Relaxed structures: I4/mmm SnF4(001) on Fm-3m BaO(100)

1 cell of SnF4(001) on 1 of BaO(100), with [010] along [011]; the film is strained by −4.0% and −4.0% in the plane and +0.4% along its normal. The learned potential PET-MAD placed the film on the substrate, for up to three pairs of terminations. DFT then relaxed up to 6 Å on each side of the interface, with the rest of the substrate held and the rest of the film rigid, and the same atoms of each slab alone.

The interface (7 Ba, 20 F, 7 O and 5 Sn atoms), relaxed in r2SCAN+rVV10:
39
Lattice="3.9007 0 0 0 3.9007 0 0 0 51.84" pbc="T T F"
Ba 3.9 3.9 6.622
O 1.946 1.942 6.76
O 3.893 0.004 9.293
Ba 1.953 1.954 9.352
Ba 0 0 12.132
O 1.95 1.95 12.132
O 0 0 14.89
Ba 1.95 1.95 14.89
Ba 0 0 17.648
O 1.95 1.95 17.648
O 0.003 0.004 20.433
Ba 1.954 1.954 20.459
O 1.948 1.959 23.006
Ba 0.007 0.006 23.293
F 3.704 0.069 26.041
F 1.749 0.078 27.786
F 3.691 2.022 27.786
Sn 3.7 0.071 27.983
F 1.74 2.028 29.811
F 3.692 0.076 29.884
F 1.74 0.078 31.737
Sn 1.742 2.028 31.739
F 3.692 2.029 31.738
F 3.691 0.077 33.646
F 1.741 2.027 33.651
F 1.742 0.079 35.555
Sn 3.692 0.078 35.557
F 3.69 2.029 35.554
F 3.691 0.077 37.468
F 1.741 2.027 37.463
F 1.74 0.078 39.372
Sn 1.742 2.028 39.374
F 3.692 2.029 39.372
F 1.738 2.029 41.277
F 3.681 0.075 41.381
F 1.728 0.086 43.306
Sn 3.678 0.068 43.282
F 3.71 2.02 43.308
F 3.663 0.066 45.166

The strained slab of I4/mmm SnF4(001) alone (20 F and 5 Sn atoms), relaxed in r2SCAN+rVV10:
25
Lattice="3.9007 0 0 0 3.9007 0 0 0 33.6" pbc="T T F"
F 3.681 0.081 7.237
F 1.733 0.084 9.086
Sn 3.683 0.081 9.116
F 3.693 2.032 9.084
F 3.686 0.081 11.016
F 1.74 2.033 11.082
F 1.741 0.083 12.981
Sn 1.743 2.033 12.983
F 3.693 2.034 12.982
F 3.692 0.082 14.89
F 1.742 2.032 14.895
F 1.743 0.084 16.799
Sn 3.693 0.083 16.8
F 3.691 2.033 16.798
F 3.692 0.082 18.712
F 1.742 2.032 18.707
F 1.741 0.083 20.616
Sn 1.743 2.033 20.618
F 3.693 2.034 20.616
F 1.739 2.034 22.52
F 3.682 0.08 22.625
F 1.73 0.091 24.55
Sn 3.679 0.073 24.526
F 3.711 2.025 24.552
F 3.664 0.071 26.41
